Relaxed structures: Pca21 ZrO2(100) on I4/mcm Ba3SiO5(001)

2 cells of ZrO2(100) on 1 of Ba3SiO5(001), with [01-1] along [100]; the film is strained by +1.3% and +0.8% in the plane and −0.5% along its normal. The learned potential PET-MAD placed the film on the substrate, for up to three pairs of terminations. DFT then relaxed up to 6 Å on each side of the interface, with the rest of the substrate held and the rest of the film rigid, and the same atoms of each slab alone.

The interface (24 Ba, 96 O, 8 Si and 28 Zr atoms), relaxed in r2SCAN+rVV10:
156
Lattice="7.2517 0 0 0 7.2517 0 0 0 56" pbc="T T F"
O 7.238 7.24 6.893
Ba 6.087 1.927 6.956
Ba 1.157 5.317 6.952
O 0.989 2.771 8.568
O 6.267 4.454 8.552
O 2.743 6.19 8.646
O 4.512 1.065 8.66
Si 3.626 7.249 9.531
Si 0.001 3.621 9.553
Ba 3.626 3.628 9.625
Ba 0.002 0.002 9.677
O 2.65 0.859 10.563
O 6.375 2.658 10.564
O 0.876 4.599 10.552
O 4.601 6.378 10.557
O 0 0 12.366
Ba 4.944 1.318 12.366
Ba 1.318 2.308 12.366
O 3.626 3.626 12.366
Ba 5.934 4.944 12.366
Ba 2.308 5.934 12.366
O 2.697 0.929 14.192
O 6.323 2.697 14.192
O 0.929 4.555 14.192
O 4.555 6.323 14.192
Ba 0 0 15.176
Si 3.626 0 15.176
Si 0 3.626 15.176
Ba 3.626 3.626 15.176
O 4.555 0.929 16.16
O 0.929 2.697 16.16
O 6.323 4.555 16.16
O 2.697 6.323 16.16
O 0 0 17.986
Ba 2.308 1.318 17.986
Ba 5.934 2.308 17.986
O 3.626 3.626 17.986
Ba 1.318 4.944 17.986
Ba 4.944 5.934 17.986
O 4.555 0.929 19.813
O 0.929 2.697 19.813
O 6.323 4.555 19.813
O 2.697 6.323 19.813
Ba 0 0 20.796
Si 3.626 0 20.796
Si 0 3.626 20.796
Ba 3.626 3.626 20.796
O 2.697 0.929 21.78
O 6.323 2.697 21.78
O 0.929 4.555 21.78
O 4.555 6.323 21.78
Ba 4.94 1.31 23.611
Ba 1.311 2.329 23.617
O 3.637 3.624 23.629
Ba 5.945 4.928 23.638
Ba 2.321 5.939 23.612
O 7.25 7.249 23.7
O 2.784 0.996 25.395
O 6.322 2.722 25.389
O 0.973 4.517 25.387
O 4.444 6.237 25.457
Ba 0.016 0.019 26.324
Ba 3.635 3.611 26.306
Si 3.604 0.013 26.433
Si 0.021 3.623 26.415
O 0.973 2.616 27.276
O 6.323 4.633 27.269
O 4.611 0.847 27.416
O 2.578 6.489 27.442
Ba 4.957 5.761 29.025
Ba 2.321 1.534 29.08
O 3.65 3.659 29.811
O 0.053 1.898 31.171
O 6.941 5.615 31.33
O 3.728 5.868 31.29
O 3.187 1.669 31.515
Zr 3.539 3.767 31.736
Zr 7.159 0.215 32.234
Zr 7.125 3.75 32.287
Zr 3.532 0.073 32.584
O 5.215 3.315 32.831
O 1.805 3.939 32.939
O 1.58 7.024 33.177
O 5.495 0.127 33.385
O 0.022 2.006 33.817
O 3.611 5.569 33.941
O 6.99 5.021 34.106
O 3.435 1.517 34.267
Zr 1.749 5.379 34.731
Zr 5.425 1.895 34.789
Zr 1.646 1.769 35.114
Zr 5.276 5.55 35.103
O 4.792 3.582 35.674
O 1.1 7.112 35.698
O 1.593 3.733 36.004
O 5.205 0.189 36.09
O 7.019 1.95 36.42
O 3.375 5.574 36.455
O 2.886 1.703 36.874
O 6.512 5.328 36.874
Zr 7.081 0.089 37.424
Zr 3.455 3.715 37.424
Zr 7.197 3.598 37.738
Zr 3.571 7.224 37.738
O 5.183 3.03 38.291
O 1.557 6.656 38.291
O 1.815 3.517 38.789
O 5.44 7.143 38.789
O 0.004 1.704 38.995
O 3.63 5.33 38.995
O 3.37 1.217 39.494
O 6.996 4.843 39.494
Zr 5.384 1.786 40.046
Zr 1.758 5.412 40.046
Zr 1.644 1.901 40.362
Zr 5.269 5.527 40.362
O 4.701 3.515 40.914
O 1.075 7.141 40.914
O 5.194 0.151 41.412
O 1.568 3.777 41.412
O 7.007 1.966 41.617
O 3.381 5.591 41.617
O 2.886 1.703 42.118
O 6.512 5.328 42.118
Zr 7.081 0.089 42.668
Zr 3.455 3.715 42.668
Zr 7.197 3.598 42.982
Zr 3.571 7.224 42.982
O 5.183 3.03 43.535
O 1.557 6.656 43.535
O 1.806 3.516 43.973
O 5.432 7.142 43.973
O 7.243 1.711 44.32
O 3.618 5.337 44.32
O 3.389 1.274 44.712
O 7.014 4.9 44.712
Zr 5.352 1.777 45.32
Zr 1.726 5.403 45.32
Zr 1.659 1.878 45.593
Zr 5.285 5.504 45.593
O 4.888 3.537 46.22
O 1.262 7.162 46.22
O 5.238 0.087 46.528
O 1.612 3.712 46.528
O 7.069 1.896 47.089
O 3.443 5.522 47.089
O 3.149 1.759 47.327
O 6.775 5.385 47.327
Zr 7.088 0.012 48.028
Zr 3.462 3.638 48.028
Zr 3.555 0.003 48.169
Zr 7.181 3.629 48.169
O 5.252 3.552 48.935
O 1.626 7.178 48.935
O 5.312 0.054 49.107
O 1.686 3.68 49.107

The strained slab of Pca21 ZrO2(100) alone (56 O and 28 Zr atoms), relaxed in r2SCAN+rVV10:
84
Lattice="7.2517 0 0 0 7.2517 0 0 0 32" pbc="T T F"
O 7.179 1.846 7.097
O 3.548 5.453 7.097
O 3.415 1.762 7.284
O 7.037 5.404 7.287
Zr 7.126 0.092 8.031
Zr 3.497 3.697 8.031
Zr 7.129 3.614 8.177
Zr 3.505 7.221 8.175
O 5.25 3.295 8.879
O 1.624 6.921 8.878
O 1.766 3.594 9.11
O 5.393 7.22 9.109
O 7.203 1.756 9.674
O 3.577 5.386 9.675
O 3.4 1.397 9.991
O 7.026 5.017 9.994
Zr 5.366 1.797 10.61
Zr 1.741 5.424 10.612
Zr 1.641 1.861 10.884
Zr 5.267 5.486 10.885
O 4.757 3.527 11.491
O 1.132 7.153 11.491
O 5.206 0.127 11.881
O 1.58 3.753 11.882
O 7.002 1.945 12.227
O 3.376 5.571 12.227
O 2.89 1.693 12.672
O 6.516 5.319 12.672
Zr 7.085 0.08 13.222
Zr 3.459 3.706 13.222
Zr 7.201 3.589 13.536
Zr 3.575 7.215 13.536
O 5.187 3.021 14.089
O 1.561 6.647 14.089
O 1.818 3.508 14.587
O 5.444 7.134 14.587
O 0.007 1.695 14.793
O 3.633 5.321 14.793
O 3.374 1.208 15.293
O 7 4.833 15.293
Zr 5.388 1.777 15.844
Zr 1.762 5.403 15.844
Zr 1.647 1.892 16.16
Zr 5.273 5.518 16.16
O 4.705 3.506 16.712
O 1.079 7.132 16.712
O 5.198 0.142 17.21
O 1.572 3.768 17.21
O 7.011 1.956 17.415
O 3.385 5.582 17.415
O 2.89 1.693 17.916
O 6.516 5.319 17.916
Zr 7.085 0.08 18.466
Zr 3.459 3.706 18.466
Zr 7.201 3.589 18.78
Zr 3.575 7.215 18.78
O 5.187 3.021 19.333
O 1.561 6.647 19.333
O 1.81 3.507 19.771
O 5.436 7.133 19.771
O 7.247 1.702 20.118
O 3.621 5.328 20.118
O 3.392 1.265 20.51
O 7.018 4.891 20.51
Zr 5.356 1.768 21.118
Zr 1.73 5.394 21.118
Zr 1.663 1.868 21.391
Zr 5.289 5.494 21.391
O 4.892 3.527 22.018
O 1.266 7.153 22.018
O 5.242 0.077 22.326
O 1.616 3.703 22.326
O 7.072 1.887 22.887
O 3.446 5.513 22.887
O 3.153 1.75 23.125
O 6.779 5.376 23.125
Zr 7.091 0.003 23.826
Zr 3.466 3.628 23.826
Zr 7.185 3.619 23.967
Zr 3.559 7.245 23.967
O 5.255 3.543 24.733
O 1.63 7.169 24.733
O 5.316 0.045 24.905
O 1.69 3.671 24.905
